Relaxed surfaces of CuP7Al4 (I41/a)

Miller indices refer to the conventional cell with roughly a = 7.2 Å, c = 18.5 Å. A slab's termination, or an adsorbate's site, needn't be the most stable one. Unless it was free, the lattice is the bulk crystal's, which may come from another functional.

A (103) slab (24 Al, 6 Cu and 42 P atoms), relaxed in r2SCAN+rVV10:
72
Lattice="7.2629 0 0 -3.6315 14.201 0 0 0 28.0658" pbc="T T F"
P 0.347 0.265 7.311
P 4.335 2.379 7.476
P 3.616 0.289 7.635
Al 2.021 13.376 7.647
Al 6.526 2.114 8.177
P 3.87 6.115 8.62
P 1.845 11.224 8.618
Al 3.102 9.262 8.704
Al 3.117 3.792 8.932
P 0.684 3.822 9.037
P -2.097 10.302 9.246
Cu 0.196 6.028 9.26
P 2.072 7.236 9.326
Al -2.83 14 9.554
P -0.468 13.794 9.717
Cu -0.077 11.509 9.818
P 3.574 11.717 9.993
P 5.45 6.413 10.156
Al -1.921 8.62 10.954
P 6.756 1.069 11.148
P 0.081 3.221 11.092
P 3.679 3.231 11.116
Al 4.34 1.016 11.196
Al 5.43 4.607 11.709
Al 1.892 7.458 11.723
P 0.451 11.015 11.994
Al 2.834 11.108 12.209
P -0.004 8.878 12.352
P 3.557 8.922 12.39
Al 1.947 3.509 12.605
Cu -0.028 0.417 13.331
P 3.616 0.435 13.446
P 1.838 5.73 13.386
Al -0.729 12.309 13.573
P -3.115 12.424 13.641
P 1.807 1.602 14.006
P 5.455 4.92 14.06
P -0.516 8.299 14.424
Al 4.361 8.414 14.492
P 3.647 6.087 14.619
P 5.425 0.792 14.68
Cu 0.028 6.105 14.735
Al 5.316 3.014 15.461
P 0.074 11.801 15.675
P 3.635 11.845 15.714
Al 0.797 9.615 15.857
P 3.181 9.709 16.072
Al 1.74 13.265 16.343
Al 1.833 1.916 16.356
P 3.584 3.291 16.95
P 0.507 5.453 16.917
Al 2.922 5.506 16.87
P -0.081 3.301 16.974
Al -1.711 12.103 17.112
P 1.813 0.109 17.91
P 0.058 9.006 18.073
Cu 3.708 9.214 18.248
P 4.1 6.93 18.349
Al -0.802 6.723 18.511
P 1.56 13.487 18.74
Cu 7.067 0.495 18.806
P -1.534 10.421 18.82
P -0.684 2.7 19.029
Al 4.146 2.731 19.134
P 3.393 0.407 19.446
P 1.786 9.499 19.448
Al 0.529 11.461 19.361
Al 0.737 4.408 19.889
P 3.647 6.233 20.431
Al 1.61 7.347 20.418
P 2.928 4.143 20.59
P -0.347 6.257 20.755

A (101) slab (16 Al, 4 Cu and 28 P atoms), relaxed in r2SCAN+rVV10:
48
Lattice="7.2629 0 0 -3.6315 9.8066 0 0 0 26.0371" pbc="T T F"
P 0.012 4.273 6.899
P -1.697 5.656 6.955
Cu 3.844 4.471 7.597
P 0.64 0.432 7.68
P 1.761 5.089 7.983
Al 1.9 7.333 8.173
Al -0.594 2.397 8.297
P 4.266 2.424 8.404
Al 2.74 0.706 8.663
P 0.006 8.402 8.72
Al -1.71 6.797 8.962
P 3.777 8.51 8.95
Al 1.811 4.476 10.292
P 0.031 3.015 10.459
P 3.715 2.979 10.467
Al 0.747 9.014 10.863
P 3.118 8.989 11.014
P -1.773 6.236 11.305
P 3.048 1.103 11.466
Al 0.657 1.124 11.592
Al 5.576 3.923 11.688
P 1.854 5.831 12.245
P 0.041 7.114 12.191
Cu 3.683 7.203 12.309
Cu 3.58 1.456 13.728
P -0.041 1.544 13.846
P 5.409 2.827 13.792
Al 1.687 4.736 14.349
Al -0.657 7.535 14.445
P 4.215 7.555 14.571
P 1.773 2.422 14.732
P 0.513 9.476 15.024
Al 2.884 9.451 15.175
P -0.031 5.643 15.578
P 3.548 5.679 15.57
Al 5.452 4.182 15.746
P 3.486 0.149 17.087
Al 1.71 1.862 17.075
P -0.006 0.257 17.317
Al -2.74 7.953 17.374
P 2.997 6.234 17.634
Al 0.594 6.261 17.74
Al 5.363 1.326 17.864
P 5.502 3.569 18.054
Cu 3.419 4.187 18.44
P -0.64 8.226 18.357
P 1.697 3.003 19.082
P -0.012 4.386 19.139

A (114) slab (32 Al, 8 Cu and 56 P atoms), relaxed in r2SCAN+rVV10:
96
Lattice="10.2713 0 0 5.1357 13.7288 0 0 0 26.146" pbc="T T F"
P 7.829 8.841 6.59
P 2.297 2.263 7.003
P 11.297 10.386 7.147
P 12.001 6.673 7.218
P 4.149 3.432 7.295
P 7.721 1.946 7.4
Al 7.215 6.928 7.598
Cu 12.747 8.777 7.636
P 8.461 0.053 7.82
Al 2.891 0.153 7.812
Al 9.629 9.16 8.142
Al 3.284 5.348 8.33
Al 6.638 9.789 8.302
Al 11.811 12.227 8.335
Al 9.338 3.277 8.386
P 8.839 5.493 8.369
Al 5.689 2.248 8.63
P 4.474 8.868 8.609
P 6.754 12.116 8.606
P 4.974 0.06 8.749
P 10.483 6.936 8.743
P 1.011 2.06 8.867
P 5.211 6.794 8.865
Cu 5.199 13.692 8.916
Cu 7.856 4.769 10.34
P 8.474 9.735 10.393
P 2.647 4.951 10.539
P 12.783 11.83 10.517
Al 13.654 9.548 10.606
P 7.734 11.822 10.564
P 6.755 2.797 10.703
P 6.171 6.344 10.816
Al 1.941 2.791 10.879
P 14.453 13.271 10.899
Al 11.132 6.353 10.99
Al 9.582 13.367 10.964
Al 6.853 8.453 11.646
Al 8.442 1.539 11.822
P 11.96 8.386 11.811
P 9.415 5.034 12.039
Al 4.364 5.293 12.029
Cu 10.194 9.825 12.043
P 11.161 11.911 12.006
P 3.58 1.546 12.065
Al 5.885 12.044 12.098
P 5.094 9.874 12.163
P 5.202 3.035 12.277
P 10.304 3.023 12.334
P 12.807 7.965 13.812
P 7.637 7.952 13.869
P 7.745 1.114 13.983
Al 12.089 12.672 14.048
Cu 2.645 1.162 14.103
Al 8.475 5.694 14.117
P 3.424 5.953 14.107
P 9.259 9.441 14.081
P 6.814 12.806 14.14
P 11.15 2.602 14.335
Al 4.397 9.449 14.324
Al 5.986 2.534 14.5
Al 11.978 4.634 15.156
Al 8.393 11.349 15.182
P 13.793 11.446 15.247
P 6.668 4.644 15.33
Al 10.899 8.197 15.267
P 6.084 8.191 15.443
Al 9.456 1.44 15.54
P 10.193 6.037 15.607
P 5.192 12.886 15.628
P 10.241 12.894 15.582
P 4.365 1.252 15.753
Cu 4.983 6.218 15.806
Cu 12.775 11.024 17.23
P 7.628 4.193 17.281
P 11.828 8.927 17.279
P 2.356 4.051 17.403
P 7.865 10.927 17.397
P 8.365 2.12 17.537
Al 7.151 8.739 17.516
P 11.221 12.6 17.54
Al 6.201 1.199 17.844
P 4 5.494 17.777
Al 9.555 5.64 17.816
Al 3.502 7.711 17.76
Al 6.164 12.489 17.811
Al 3.21 1.828 18.004
Al 9.948 10.835 18.334
P 4.378 10.935 18.326
Cu 10.363 2.211 18.51
Al 5.624 4.06 18.548
P 5.118 9.041 18.746
P 11.11 4.314 18.928
P 8.69 7.556 18.851
P 1.542 0.602 18.999
P 10.542 8.724 19.143
P 5.011 2.146 19.556

A (215) slab (40 Al, 10 Cu and 70 P atoms), relaxed in r2SCAN+rVV10:
120
Lattice="14.658 0 0 -5.6612 13.5206 0 0 0 26.8692" pbc="T T F"
P 7.896 1.523 7.219
Cu 6.121 0.251 7.309
P -0.141 0.542 7.615
P -0.578 2.722 7.655
P 7.301 4.983 7.805
P 4.095 1.195 7.856
P -2.877 11.417 8.149
Al 11.849 2.616 8.36
P -0.942 12.513 8.43
Al 8.809 0.003 8.547
Al 2.017 0.146 8.475
P 11.087 0.435 8.734
P -1.344 7.053 8.838
Al 7.081 2.884 8.94
P 0.853 7.148 8.853
Al 5.685 5.805 9.137
Al 7.503 13.089 9.223
P 3.775 4.558 9.383
Al 8.801 5.434 9.441
P 4.715 2.557 9.533
P 10.816 4.272 9.62
P -0.269 3.58 9.706
P 3.424 9.939 9.731
Al 1.515 5.149 9.755
Cu 9.196 9.5 9.913
Cu -1.849 5.191 10.104
P -3.431 10.402 10.052
P 7.492 10.946 10.158
P 2.641 11.94 10.226
Al -1.871 8.654 10.445
Al 0.197 12.008 10.438
P 8.544 7.491 10.581
Al 1.701 8.461 10.618
P 6.317 7.442 10.743
P 1.998 0.564 10.763
Al 5.495 9.787 10.826
Al 10.911 0.69 11.086
Al 0.212 1.931 11.236
P -0.044 9.857 11.239
P 7.935 2.927 11.297
P 10.158 3.003 11.309
Al 3.886 1.61 11.588
Cu 3.537 5.31 11.635
Al -3.947 12.008 11.724
P 13.111 0.486 11.985
P 8.267 11.945 11.98
P 3.44 12.984 12.011
P 5.508 0.04 12.157
P -1.906 5.614 12.351
P 5.577 6.202 12.423
P 2.03 6.884 12.4
Cu 7.513 1.019 12.588
P -2.649 7.685 12.555
Al 9.618 7.648 12.742
P 3.213 3.434 12.943
Al 7.311 4.637 12.872
P 1.016 3.228 13.076
P 5.547 9.93 13.141
Al 11.039 4.213 13.213
Al 0.248 5.535 13.309
Al -0.117 9.983 13.56
P 9.242 5.588 13.728
Al 3.751 11.305 13.656
P -0.884 12.29 13.793
P -3.081 12.084 13.926
Al 7.479 10.881 13.997
Al 5.171 7.871 14.127
Cu 12.938 0.979 14.281
P 2.78 7.833 14.314
P 9.212 9.316 14.446
P -1.899 8.634 14.469
P 2.038 9.904 14.519
P 0.285 1.958 14.712
P 7.34 1.512 14.884
P 11.349 2.534 14.858
P 6.523 3.573 14.89
Al 4.078 3.51 15.145
Cu -3.405 10.208 15.234
Al 1.907 0.387 15.281
Al 5.581 0.067 15.634
P 0.176 5.661 15.63
P 4.632 12.515 15.56
P 6.854 12.592 15.572
Al 9.54 1.308 15.783
Al 9.295 5.731 16.043
P 3.794 1.433 16.106
P 8.473 8.077 16.127
Al -1.569 7.058 16.251
P 6.245 8.027 16.288
Al -0.066 3.51 16.432
Al 2.003 6.864 16.424
P 12.149 3.578 16.644
P 7.297 4.572 16.711
P 3.562 5.116 16.818
Cu 1.98 10.327 16.765
Cu 5.594 6.018 16.956
P 11.366 5.579 17.138
Al -1.384 10.369 17.114
P 3.974 11.247 17.249
P 0.401 11.938 17.163
P -4.584 12.961 17.337
Al 5.988 10.084 17.429
P -3.643 10.96 17.486
Al 7.287 2.43 17.646
Al 9.104 9.714 17.732
Al 7.708 12.634 17.929
P -0.722 8.371 18.016
P 1.476 8.466 18.031
P 9.363 1.562 18.135
Al 11.641 1.994 18.322
Al 3.775 1.851 18.394
P 1.074 3.005 18.439
Al 2.941 12.903 18.51
P 3.009 4.102 18.72
P 1.698 0.802 19.013
P 7.489 10.535 19.064
P 0.71 12.796 19.215
P 5.933 1.455 19.254
Cu -0.328 1.747 19.56
P 12.554 0.475 19.65

A (112) slab (24 Al, 6 Cu and 42 P atoms), relaxed in r2SCAN+rVV10:
72
Lattice="10.2713 0 0 0 10.4573 0 0 0 27.561" pbc="T T F"
P 2.518 5.09 6.737
P 2.157 8.842 7.086
Al 1.172 6.795 7.65
Cu 0.385 9.863 7.793
P 6.254 2.292 8.073
Al 1.843 3.504 8.244
P 9.385 5.889 8.351
Al 3.911 5.6 8.463
P 2.895 9.247 9.149
P 9.289 0.218 9.249
Al 4.87 0.562 9.249
P 7.543 9.277 9.216
P 5.09 3.698 9.328
P 10.068 4.035 9.32
Al 8.26 2.319 9.355
P 3.337 2.367 9.618
Al 8.5 7.241 10.112
P 3.527 7.279 10.058
Al 0.899 9.969 10.596
P 6.091 9.772 10.831
P 0.785 4.277 11.336
P 0.016 7.992 11.414
Al 1.725 6.458 11.504
Cu 5.161 7.832 11.53
Cu 2.451 2.739 11.64
P 7.696 2.651 11.574
Al 5.97 4.172 11.566
P 6.879 6.349 11.66
Al 6.958 0.682 12.518
P 1.656 0.783 12.465
Al 9.417 3.468 12.852
P 4.224 3.329 12.955
P 4.2 8.196 13.548
Al 9.558 8.241 13.608
P 7.737 6.621 13.685
P 0.001 1.396 13.792
P 2.566 6.724 13.769
P 5.102 1.499 13.876
Al 3.281 10.336 13.953
P 8.639 10.381 14.013
P 8.615 4.791 14.606
Al 3.422 4.652 14.709
Al 5.881 7.437 15.043
P 0.912 7.336 15.096
P 5.96 1.771 15.901
Cu 0.117 5.381 15.921
Cu 7.678 0.288 16.031
Al 6.869 3.948 15.995
P 5.143 5.469 15.987
P 2.552 0.128 16.147
Al 0.843 1.662 16.057
P 1.783 3.842 16.225
P 6.748 8.805 16.73
Al 1.669 8.608 16.965
Al 4.339 0.879 17.449
P 9.312 0.84 17.503
P 9.502 5.753 17.943
P 2.772 4.085 18.241
P 7.75 4.422 18.233
Al 4.579 5.801 18.206
Al 7.969 7.557 18.312
P 3.55 7.901 18.312
P 5.296 9.3 18.345
P 9.944 9.329 18.412
Al 8.928 2.52 19.098
P 3.454 2.231 19.21
Al 0.725 4.616 19.317
P 6.586 5.827 19.488
Cu 2.183 8.714 19.768
Al 1.396 1.325 19.911
P 0.411 9.735 20.475
P 0.05 3.029 20.824

A (105) slab (32 Al, 8 Cu and 56 P atoms), relaxed in r2SCAN+rVV10:
96
Lattice="7.2629 0 0 -3.6315 20.3142 0 0 0 27.0202" pbc="T T F"
P 4.15 6.351 7.078
P 0.306 8.8 7.314
Al -0.939 6.791 7.55
P 0.286 17.141 7.889
Cu 3.924 8.419 7.962
Al -1.662 16.002 7.966
Al -0.517 11.829 8.085
P -1.533 9.728 8.225
P 3.547 17.057 8.191
P 3.403 3.129 8.453
P -1.818 13.706 8.455
P -3.026 19.147 8.489
P 1.881 8.67 8.887
P 1.538 12.675 8.858
P 0.098 5.288 8.978
P 3.734 5.269 8.97
Al 1.264 3.299 9.14
Al -0.826 18.741 9.118
Cu 3.528 13.702 9.684
Al 1.858 6.508 9.907
P -0.077 13.868 9.899
Al 0.748 16.194 9.984
Al 1.706 10.64 10.141
P 3.111 15.941 10.083
Al 2.941 20.033 10.246
P 0.536 20.204 10.365
Cu 3.587 2.121 10.543
Al 5.589 5.23 10.5
Al 5.53 9.334 10.603
P 0.002 2.034 10.728
P 5.462 3.073 11.508
P 3.633 10.567 11.538
P -0.076 10.602 11.606
P 4.076 12.731 11.687
P 5.513 7.23 11.771
Al -0.808 12.77 11.921
Al -2.962 16.937 11.874
P -0.549 17.012 11.851
P 1.814 2.089 12.017
P 0.008 19.137 12.242
P 1.856 6.271 12.268
P 3.607 19.106 12.259
P 0.051 7.297 13.068
Al 1.753 4.108 13.242
Cu 3.7 7.281 13.175
Al -1.904 20.307 13.162
P 3.135 9.481 13.398
Al 0.751 9.585 13.501
Al 2.88 13.611 13.52
P 0.497 13.714 13.622
Cu -0.069 15.915 13.846
Al 1.878 19.088 13.778
Al 5.535 2.889 13.858
P 3.58 15.899 13.953
P 0.024 4.089 14.761
P 3.624 4.059 14.778
P 1.775 16.925 14.753
P 5.449 0.792 15.004
Al -0.669 6.259 15.146
Al 4.439 10.426 15.099
P 4.181 6.184 15.17
P -1.882 15.966 15.25
P -0.444 10.465 15.333
P 3.708 12.593 15.414
P -0.002 12.629 15.482
P -1.83 20.122 15.512
P -0.002 0.847 16.292
Al -1.899 13.862 16.417
Cu 3.676 0.76 16.477
Al -1.958 17.966 16.521
P 3.095 2.992 16.656
Al 0.69 3.163 16.774
P 0.52 7.254 16.937
Al 1.926 12.555 16.879
Al 2.883 7.002 17.037
P 3.709 9.328 17.121
Al 1.774 16.688 17.113
Cu 0.103 9.494 17.336
Al 4.457 4.455 17.902
Al 2.368 19.897 17.88
P 3.533 17.907 18.042
P 1.751 14.526 18.133
P -0.103 17.926 18.05
P 2.093 10.521 18.162
P -0.605 4.049 18.531
P 5.449 9.489 18.565
P 0.228 20.066 18.568
P 0.085 6.139 18.83
P -2.098 13.468 18.795
Al 4.148 11.367 18.935
P 3.345 6.055 19.131
Al 5.294 7.194 19.054
Cu -0.292 14.776 19.059
Al -2.693 16.405 19.47
P 3.326 14.396 19.707
P -0.519 16.845 19.942

A (305) slab (48 Al, 12 Cu and 84 P atoms), relaxed in r2SCAN+rVV10 with the first 52 atoms held:
144
Lattice="7.2629 0 0 -3.6315 32.8103 0 0 0 26.35" pbc="T T F"
Al 4.338 9.316 11.131
P -3.089 28.808 11.103
P -0.543 9.354 11.214
Al -0.707 28.847 11.186
Cu 0 32.585 11.411
P 3.631 32.629 11.44
P 5.465 1.107 11.644
Al 1.881 12.087 11.72
P 1.834 14.443 11.785
Al -1.75 25.293 11.775
P 0 26.781 11.915
P 3.631 26.825 11.944
P -0.543 17.221 12.081
Al 4.338 17.313 12.085
Al 2.925 30.447 12.249
P 0.543 30.538 12.252
P 3.631 20.934 12.389
P 0 20.978 12.419
P 1.798 0.506 12.548
Al 1.75 2.862 12.614
Al 1.75 22.466 12.559
P 5.429 13.842 12.689
P 3.631 15.131 12.894
Cu 0 15.175 12.923
P 4.174 5.595 13.119
Al 0.707 18.913 13.148
Al 6.556 5.633 13.202
P 3.089 18.951 13.231
Cu 0 9.371 13.427
P 3.631 9.415 13.456
P 1.834 10.704 13.661
Al -1.75 21.684 13.736
Al 5.513 2.08 13.791
P -1.798 24.04 13.802
P 0 3.568 13.931
P 3.631 3.612 13.96
P 3.089 26.818 14.098
Al 0.707 26.91 14.101
Al 2.925 7.234 14.265
P 0.543 7.325 14.269
P 0 30.531 14.406
P 3.631 30.575 14.435
P 5.429 10.103 14.565
Al 5.382 12.459 14.63
Al -1.881 32.063 14.575
P 1.798 23.439 14.706
P 0 24.728 14.91
Cu 3.631 24.772 14.939
P 0.543 15.192 15.136
Al 2.925 15.23 15.219
Al -2.925 28.51 15.164
P -0.543 28.548 15.247
P 4.189 9.529 7.057
P 3.571 13.462 7.301
P 1.845 14.799 7.493
P 0.179 7.396 7.641
Al -0.88 9.413 7.759
P -1.823 27.92 7.802
P 3.466 7.604 7.894
Cu 0.198 13.363 7.873
P -0.19 1.751 7.996
Al 3 11.248 8.152
Al 5.465 6.478 8.289
P 0.587 11.187 8.274
P 3.546 1.77 8.396
P 2.984 30.695 8.369
P 5.385 14.021 8.459
Al -0.63 26.122 8.492
P 1.509 27.237 8.53
Al 0.774 30.991 8.602
Cu 3.586 28.606 8.885
P -0.093 28.78 8.873
Al 1.562 2.721 9.011
P 0.571 19.172 9.008
Al -1.759 16.201 9.074
Al -3.141 32.606 9.054
P 0.226 23.009 9.191
P -0.715 32.641 9.194
Al 5.501 2.367 9.586
P -1.559 24.278 9.578
Al 1.908 15.559 9.677
P 3.616 17.186 9.82
Al 2.762 19.308 9.761
Cu 3.815 23.161 9.839
P 5.441 4.75 9.857
Al 0.672 7.704 9.914
P 0.134 17.231 9.981
P 3.056 7.655 10.086
Al -0.554 20.923 10.172
P 4.28 20.992 10.256
P 0.013 11.335 10.4
P 3.622 11.384 10.388
Al 5.389 12.839 10.551
P 1.805 23.754 10.565
Al 1.773 26.111 10.614
P 1.757 4.292 10.703
P -0.054 5.563 10.899
Cu 3.608 5.595 10.909
Cu 3.655 18.951 15.441
P 0.054 18.983 15.451
P -1.757 20.254 15.647
Al 1.859 31.245 15.736
P 5.458 0.792 15.785
Al 1.874 11.707 15.799
P -0.013 13.211 15.95
P 3.641 13.162 15.962
P 2.982 3.554 16.094
Al 0.554 3.623 16.178
P 4.207 16.891 16.264
P -0.134 7.315 16.369
Al -0.672 16.842 16.436
Cu 3.448 1.385 16.511
P 3.647 7.36 16.53
P 1.822 19.796 16.493
Al 4.501 5.238 16.589
Al 5.355 8.987 16.673
P 1.559 0.268 16.772
Al 1.762 22.179 16.764
P 7.037 1.537 17.159
P 4.346 24.715 17.156
P -0.571 5.374 17.341
Al 1.759 8.345 17.276
Al -1.562 21.825 17.339
Al -0.49 24.751 17.296
P 3.724 28.577 17.477
Cu 0.046 28.75 17.465
Al 2.857 26.365 17.748
P 2.123 30.12 17.82
P 1.878 10.526 17.891
Al -3.001 31.235 17.858
P 3.717 22.776 17.954
P 0.648 26.661 17.981
P -0.587 13.359 18.076
Al 1.798 18.068 18.061
Al 4.263 13.298 18.198
P 0.19 22.795 18.354
Cu -0.198 11.183 18.477
P 3.797 16.942 18.456
P -1.808 29.436 18.548
Al 0.88 15.133 18.591
P -0.179 17.15 18.709
P 5.417 9.747 18.857
P 3.692 11.084 19.049
P 3.074 15.017 19.293

A (305) slab (48 Al, 12 Cu and 84 P atoms), relaxed in r2SCAN+rVV10 with the first 52 atoms held:
144
Lattice="7.2629 0 0 -3.6315 32.8103 0 0 0 26.35" pbc="T T F"
Al 4.338 9.316 11.131
P -3.089 28.808 11.103
P -0.543 9.354 11.214
Al -0.707 28.847 11.186
Cu 0 32.585 11.411
P 3.631 32.629 11.44
P 5.465 1.107 11.644
Al 1.881 12.087 11.72
P 1.834 14.443 11.785
Al -1.75 25.293 11.775
P 0 26.781 11.915
P 3.631 26.825 11.944
P -0.543 17.221 12.081
Al 4.338 17.313 12.085
Al 2.925 30.447 12.249
P 0.543 30.538 12.252
P 3.631 20.934 12.389
P 0 20.978 12.419
P 1.798 0.506 12.548
Al 1.75 2.862 12.614
Al 1.75 22.466 12.559
P 5.429 13.842 12.689
P 3.631 15.131 12.894
Cu 0 15.175 12.923
P 4.174 5.595 13.119
Al 0.707 18.913 13.148
Al 6.556 5.633 13.202
P 3.089 18.951 13.231
Cu 0 9.371 13.427
P 3.631 9.415 13.456
P 1.834 10.704 13.661
Al -1.75 21.684 13.736
Al 5.513 2.08 13.791
P -1.798 24.04 13.802
P 0 3.568 13.931
P 3.631 3.612 13.96
P 3.089 26.818 14.098
Al 0.707 26.91 14.101
Al 2.925 7.234 14.265
P 0.543 7.325 14.269
P 0 30.531 14.406
P 3.631 30.575 14.435
P 5.429 10.103 14.565
Al 5.382 12.459 14.63
Al -1.881 32.063 14.575
P 1.798 23.439 14.706
P 0 24.728 14.91
Cu 3.631 24.772 14.939
P 0.543 15.192 15.136
Al 2.925 15.23 15.219
Al -2.925 28.51 15.164
P -0.543 28.548 15.247
P 4.194 9.522 7.058
P 3.565 13.455 7.279
P 1.817 14.723 7.548
P 0.185 7.388 7.641
Al -0.874 9.404 7.76
P -1.824 27.925 7.794
P 3.473 7.6 7.9
Cu 0.125 13.334 7.858
P -0.188 1.754 7.996
Al 3.005 11.243 8.148
Al 5.471 6.466 8.291
P 0.59 11.181 8.268
P 3.549 1.769 8.386
P 2.985 30.697 8.359
P 5.356 14.027 8.46
Al -0.633 26.128 8.489
P 1.507 27.238 8.528
Al 0.776 30.991 8.592
Cu 3.585 28.607 8.885
P -0.094 28.782 8.87
Al 1.567 2.719 9.009
P 0.566 19.173 9.008
Al -1.762 16.204 9.068
Al -3.141 32.605 9.05
P 0.226 23.01 9.19
P -0.713 32.641 9.194
Al 5.5 2.361 9.584
P -1.558 24.281 9.577
Al 1.917 15.573 9.693
P 3.618 17.2 9.815
Al 2.756 19.32 9.76
Cu 3.815 23.166 9.84
P 5.44 4.746 9.861
Al 0.671 7.7 9.917
P 0.131 17.23 9.981
P 3.055 7.655 10.089
Al -0.557 20.927 10.173
P 4.279 20.997 10.256
P 0.013 11.336 10.395
P 3.621 11.383 10.386
Al 5.385 12.843 10.548
P 1.803 23.756 10.566
Al 1.773 26.115 10.613
P 1.76 4.291 10.703
P -0.052 5.56 10.9
Cu 3.608 5.595 10.909
Cu 3.654 18.951 15.441
P 0.052 18.986 15.45
P -1.76 20.255 15.647
Al 1.859 31.241 15.737
P 5.46 0.79 15.784
Al 1.878 11.704 15.802
P -0.013 13.21 15.955
P 3.642 13.163 15.964
P 2.984 3.55 16.094
Al 0.557 3.619 16.177
P 4.208 16.891 16.261
P -0.131 7.316 16.369
Al -0.671 16.846 16.433
Cu 3.448 1.38 16.51
P 3.645 7.346 16.535
P 1.822 19.801 16.489
Al 4.507 5.226 16.59
Al 5.346 8.973 16.657
P 1.558 0.266 16.773
Al 1.763 22.185 16.766
P 7.037 1.537 17.16
P 4.344 24.715 17.156
P -0.566 5.373 17.342
Al 1.762 8.342 17.282
Al -1.567 21.827 17.341
Al -0.491 24.752 17.3
P 3.725 28.574 17.48
Cu 0.046 28.749 17.465
Al 2.855 26.365 17.758
P 2.125 30.119 17.822
P 1.907 10.519 17.89
Al -2.998 31.228 17.861
P 3.714 22.777 17.964
P 0.646 26.659 17.991
P -0.59 13.365 18.082
Al 1.792 18.08 18.059
Al 4.258 13.303 18.202
P 0.188 22.792 18.354
Cu -0.125 11.212 18.492
P 3.789 16.946 18.45
Al 0.874 15.142 18.59
P -1.807 29.432 18.556
P -0.185 17.158 18.709
P 5.446 9.824 18.802
P 3.698 11.091 19.071
P 3.069 15.024 19.292

A (312) slab (40 Al, 10 Cu and 70 P atoms), relaxed in r2SCAN+rVV10 with the first 40 atoms held:
120
Lattice="10.4573 0 0 0.3688 20.633 0 0 0 25.3011" pbc="T T F"
Al 7.598 15.679 10.632
P 0.438 8.733 10.663
P 2.089 5.285 10.789
Al 5.891 19.039 10.859
Al 6.923 6.072 11.146
P 1.896 16.194 11.1
P 1.492 3.286 11.55
P 4.198 8.444 11.55
P 6.812 13.557 11.524
P 9.519 18.716 11.524
Al 4.088 15.93 11.928
P 9.114 5.807 11.974
Al 5.119 2.963 12.215
P 8.922 16.716 12.285
Al 3.413 6.322 12.442
P 10.572 13.268 12.411
P 8.566 1.704 12.58
Al 3.676 11.893 12.572
Cu 2.707 0.045 12.651
Al 9.857 3.671 12.729
P 5.413 5.203 12.651
P 8.12 10.362 12.651
P 4.966 13.861 12.722
Cu 0.369 15.52 12.651
P 2.961 2.297 12.89
Al 10.12 9.243 12.859
P 4.98 19.482 13.016
Al 8.413 12.602 13.086
P 4.418 9.758 13.327
Al 9.813 20.268 13.373
P 6.72 2.008 13.777
P 9.335 7.121 13.751
P 1.584 12.279 13.751
P 4.383 17.482 13.777
Al 6.61 9.493 14.155
P 1.548 20.003 14.201
Al 8.01 17.159 14.442
P 0.986 10.279 14.512
P 2.637 6.832 14.638
Al 6.304 20.519 14.669
P 7.172 16.715 7.13
P 3.941 18.801 7.556
P 2.605 2.61 7.799
P 10.057 6.17 7.762
P 5.294 5.461 7.94
P 2.821 8.225 7.945
P 0.374 18.314 7.878
P 3.633 14.686 8.071
Al 4.98 16.775 8.218
P 1.708 6.431 8.296
P 10.278 11.869 8.291
Al 10.563 16.126 8.292
Al 8.521 18.233 8.312
P 8.384 15.323 8.417
Cu 8.436 13.072 8.641
Al 3.249 4.616 8.724
Al 9.091 4.228 8.817
Cu 4.816 7.524 8.768
Al 8.972 7.924 8.845
Al 4.295 1.608 8.874
P 9.517 2.044 8.902
P 6.712 4.5 9.313
P 9.62 10.078 9.34
P 1.821 14.885 9.326
Al 4.441 12.966 9.368
P 4.28 19.948 9.353
Al 1.242 1.824 9.57
P 6.818 7.977 9.733
P 6.638 12.261 9.739
Al 2.636 9.28 10.047
P 6.091 2.5 10.074
Cu 0.175 6.39 10.199
Al 0.879 12.785 10.153
Al 1.091 18.369 10.152
P 8.046 19.651 10.169
Cu 7.988 1.284 10.381
Al 7.462 10.128 10.446
P 2.897 11.592 10.365
P 5.6 16.795 10.447
P 2.385 20.338 10.503
P 1.059 15.859 14.798
P 0.178 3.973 14.936
Al 6.07 5.437 14.855
Cu 5.544 14.281 14.92
P 8.301 19.403 14.854
Al 2.197 2.78 15.148
Cu 2.9 9.175 15.103
P 5.856 16.547 15.132
Al 2.353 17.829 15.149
P 7.442 13.064 15.227
Al 0.439 6.285 15.254
P 6.894 3.304 15.562
P 6.714 7.588 15.568
Al 1.833 13.74 15.731
Al 9.091 2.599 15.933
P 9.622 16.25 15.948
P 1.255 0.679 15.975
P 3.912 5.487 15.961
P 6.821 11.065 15.988
P 4.015 13.521 16.399
Al 9.237 13.957 16.427
Al 4.56 7.641 16.456
Cu 8.716 8.041 16.533
Al 4.442 11.337 16.484
Al 10.283 10.949 16.577
Cu 5.097 2.493 16.66
P 5.149 0.242 16.884
P 3.255 3.696 17.011
P 1.367 9.134 17.005
Al 5.381 17.965 16.989
Al 3.339 20.072 17.009
Al 8.921 19.422 17.083
P 9.9 0.878 17.231
P 0.255 7.34 17.356
P 8.239 10.104 17.361
P 3.07 17.884 17.423
P 3.476 9.395 17.539
P 0.47 12.955 17.502
P 9.96 17.397 17.745
P 6.73 19.483 18.171

A (110) slab (16 Al, 4 Cu and 28 P atoms), relaxed in r2SCAN+rVV10:
48
Lattice="10.2713 0 0 -5.1357 9.1094 0 0 0 25.2041" pbc="T T F"
P 1.505 0.946 7.44
Al -1.78 8.948 8.23
P 5.581 0.32 8.416
Al 1.801 2.923 8.539
P 0.129 4.578 8.604
P 4.712 5.117 8.581
P 3.845 7.117 8.695
Cu 5.293 8.789 8.833
Al 1.661 7.758 9.584
P -3.153 7.762 9.746
P 3.638 3.568 9.816
Al -1.278 3.274 9.871
Al 4.728 1.465 10.292
P 9.399 1.057 10.356
P 0.788 5.739 10.406
Al 5.853 5.902 10.522
P 7.543 4.407 11.226
P 2.724 0.059 11.27
Cu 2.516 4.685 11.445
P 2.604 9.101 11.392
Al -0.991 5.811 11.948
Al 0.802 1.317 12.084
P 6.115 1.206 12.218
P 4.257 5.824 12.317
P -1.689 7.84 12.888
P 1.589 3.349 12.986
Al 6.901 3.237 13.12
Al 3.559 7.853 13.256
P -0.036 4.563 13.812
Cu 0.052 8.979 13.759
P 4.98 4.495 13.934
P 0.161 0.148 13.978
Al -3.285 7.762 14.682
P -1.696 3.497 14.848
P 1.78 7.925 14.798
Al 2.975 3.09 14.912
Al 8.981 1.281 15.333
P 4.066 0.987 15.388
P 5.721 5.903 15.458
Al 0.907 5.906 15.62
Cu -2.725 4.875 16.371
P -1.277 6.547 16.509
P -2.144 8.547 16.623
P 2.439 9.086 16.6
Al 5.903 1.632 16.665
P 2.123 4.235 16.788
Al 4.348 4.717 16.974
P 6.198 3.609 17.764
